Relaxed crystal structures

Ag2GeTe2Se (Cmc21), relaxed in r2SCAN+rVV10:
{"group": "Cmc2_1", "cell": {"a": 13.163, "b": 7.478, "c": 7.023}, "sites": [["Ag", "8b", 0.1513, 0.165, 0], ["Ge", "4a", 0, 0.3503, 0.4902], ["Te", "8b", 0.1616, 0.1884, 0.3897], ["Se", "4a", 0, 0.3504, 0.851]]}
